Relaxed structures: Sr2AsCl

Films of Sr2AsCl with (11-20) faces were cut to different thicknesses. Each has the bulk's composition, and bare surfaces. Indices refer to the conventional cell of the ordered crystal (R-3m). On the cubic axes of the simpler crystal in which Cl and As aren't told apart, (11-20) is of the type {110}. The in-plane lattice was held at the bulk's, and all atoms relaxed.

The (11-20) surface of Sr2AsCl (R-3m), 4.5 Å film, relaxed in HSE06 (our DFT code):
8
Lattice="7.6198 0.0238 0 -2.6994 7.3413 0 0 0 15.2284" pbc="T T F"
As -1.35 3.671 6.461
Cl 3.81 0.012 6.705
Sr 1.058 1.888 6.776
Sr 3.862 5.477 6.776
Sr 5.212 1.807 8.452
Cl 2.46 3.683 8.523
Sr -0.292 5.559 8.452
As 0 0 8.767

The (11-20) surface of Sr2AsCl (R-3m), 4.5 Å film, relaxed in PBEsol (our DFT code):
8
Lattice="7.456 0 0 -2.6641 7.2453 0 0 0 15.2284" pbc="T T F"
As -1.332 3.623 6.472
Cl 3.728 0 6.685
Sr 1.062 1.847 6.763
Sr 3.729 5.398 6.763
Sr 5.061 1.775 8.466
Cl 2.396 3.623 8.544
Sr -0.27 5.47 8.466
As 0 0 8.757

The (11-20) surface of Sr2AsCl (R-3m), 4.5 Å film, relaxed in r2SCAN (our DFT code):
8
Lattice="7.5602 0.0038 0 -2.6977 7.3365 0 0 0 15.2284" pbc="T T F"
As -1.349 3.668 6.47
Cl 3.78 0.002 6.682
Sr 1.066 1.877 6.761
Sr 3.797 5.463 6.761
Sr 5.145 1.795 8.467
Cl 2.431 3.67 8.547
Sr -0.283 5.546 8.467
As 0 0 8.758

The (11-20) surface of Sr2AsCl (R-3m), 4.5 Å film, relaxed in LDA (SIESTA):
8
Lattice="7.283 -0.0412 0 -2.6423 7.1859 0 0 0 15.2284" pbc="T T F"
As -1.321 3.593 6.458
Cl 3.641 -0.021 6.638
Sr 1.049 1.818 6.764
Sr 3.591 5.327 6.764
Sr 4.912 1.734 8.465
Sr -0.272 5.41 8.465
Cl 2.32 3.572 8.59
As 0 0 8.771

The (11-20) surface of Sr2AsCl (R-3m), 6.7 Å film, relaxed in HSE06 (our DFT code):
12
Lattice="7.6198 0.0238 0 -2.6994 7.3413 0 0 0 17.4569" pbc="T T F"
As -1.35 3.671 6.395
Sr 1.014 1.891 6.634
Sr 3.906 5.474 6.634
Cl 3.81 0.012 6.806
As 0 0 8.728
Sr 5.188 1.91 8.728
Cl 2.46 3.683 8.728
Sr -0.267 5.455 8.728
Cl 3.81 0.012 10.651
Sr 1.014 1.891 10.823
Sr 3.906 5.474 10.823
As -1.35 3.671 11.062

The (11-20) surface of Sr2AsCl (R-3m), 6.7 Å film, relaxed in PBEsol (our DFT code):
12
Lattice="7.456 0 0 -2.6641 7.2453 0 0 0 17.4569" pbc="T T F"
As -1.332 3.623 6.411
Sr 1.037 1.848 6.643
Sr 3.755 5.397 6.643
Cl 3.728 0 6.818
As 0 0 8.728
Sr 5.057 1.875 8.728
Cl 2.396 3.623 8.728
Sr -0.265 5.37 8.728
Cl 3.728 0 10.639
Sr 1.037 1.848 10.813
Sr 3.755 5.397 10.813
As -1.332 3.623 11.045

The (11-20) surface of Sr2AsCl (R-3m), 6.7 Å film, relaxed in r2SCAN (our DFT code):
12
Lattice="7.5602 0.0038 0 -2.6977 7.3365 0 0 0 17.4569" pbc="T T F"
As -1.349 3.668 6.394
Sr 1.033 1.876 6.624
Sr 3.83 5.464 6.624
Cl 3.78 0.002 6.806
As 0 0 8.728
Sr 5.139 1.899 8.728
Cl 2.431 3.67 8.728
Sr -0.277 5.442 8.728
Cl 3.78 0.002 10.651
Sr 1.033 1.876 10.833
Sr 3.83 5.464 10.833
As -1.349 3.668 11.063

The (11-20) surface of Sr2AsCl (R-3m), 6.7 Å film, relaxed in LDA (SIESTA):
12
Lattice="7.283 -0.0412 0 -2.6423 7.1859 0 0 0 17.4569" pbc="T T F"
As -1.321 3.593 6.404
Sr 1.028 1.827 6.654
Sr 3.613 5.317 6.654
Cl 3.641 -0.021 6.809
As 0 0 8.728
Sr 4.917 1.839 8.728
Cl 2.32 3.572 8.728
Sr -0.276 5.306 8.728
Cl 3.641 -0.021 10.648
Sr 1.028 1.827 10.803
Sr 3.613 5.317 10.803
As -1.321 3.593 11.053

The (11-20) surface of Sr2AsCl (R-3m), 8.9 Å film, relaxed in HSE06 (our DFT code):
16
Lattice="7.6198 0.0238 0 -2.6994 7.3413 0 0 0 19.6853" pbc="T T F"
As -1.35 3.671 6.343
Sr 1.045 1.894 6.668
Sr 3.875 5.471 6.668
Cl 3.81 0.012 6.871
Sr 5.233 1.941 8.587
Cl 2.46 3.683 8.609
Sr -0.313 5.424 8.587
As 0 0 8.695
As -1.35 3.671 10.99
Cl 3.81 0.012 11.076
Sr 1.037 1.754 11.098
Sr 3.883 5.612 11.098
Cl 2.46 3.683 12.814
Sr 5.225 1.8 13.017
Sr -0.304 5.565 13.017
As 0 0 13.342

The (11-20) surface of Sr2AsCl (R-3m), 8.9 Å film, relaxed in PBEsol (our DFT code):
16
Lattice="7.456 0 0 -2.6641 7.2453 0 0 0 19.6853" pbc="T T F"
As -1.332 3.623 6.396
Sr 1.06 1.858 6.694
Sr 3.732 5.387 6.694
Cl 3.728 0 6.863
Sr 5.087 1.889 8.618
Sr -0.295 5.356 8.618
As 0 0 8.706
Cl 2.396 3.623 8.68
Cl 3.728 0 11.005
As -1.332 3.623 10.98
Sr 1.037 1.733 11.068
Sr 3.755 5.512 11.068
Cl 2.396 3.623 12.822
Sr 5.064 1.765 12.991
Sr -0.272 5.48 12.991
As 0 0 13.29

The (11-20) surface of Sr2AsCl (R-3m), 8.9 Å film, relaxed in r2SCAN (our DFT code):
16
Lattice="7.5602 0.0038 0 -2.6977 7.3365 0 0 0 19.6853" pbc="T T F"
As -1.349 3.668 6.36
Sr 1.06 1.885 6.66
Sr 3.802 5.456 6.66
Cl 3.78 0.002 6.853
Sr 5.174 1.919 8.604
Sr -0.311 5.421 8.604
As 0 0 8.687
Cl 2.431 3.67 8.662
Cl 3.78 0.002 11.023
As -1.349 3.668 10.998
Sr 1.038 1.753 11.082
Sr 3.825 5.587 11.082
Cl 2.431 3.67 12.833
Sr 5.151 1.787 13.025
Sr -0.288 5.553 13.025
As 0 0 13.325

The (11-20) surface of Sr2AsCl (R-3m), 8.9 Å film, relaxed in LDA (SIESTA):
16
Lattice="7.283 -0.0412 0 -2.6423 7.1859 0 0 0 19.6853" pbc="T T F"
As -1.321 3.593 6.417
Sr 1.05 1.84 6.72
Sr 3.59 5.305 6.72
Cl 3.641 -0.021 6.829
Sr 4.934 1.836 8.634
Sr -0.293 5.308 8.634
As 0 0 8.718
Cl 2.32 3.572 8.751
Cl 3.641 -0.021 10.934
As -1.321 3.593 10.967
Sr 1.028 1.716 11.051
Sr 3.613 5.429 11.051
Cl 2.32 3.572 12.856
Sr 4.912 1.712 12.965
Sr -0.271 5.433 12.965
As 0 0 13.268
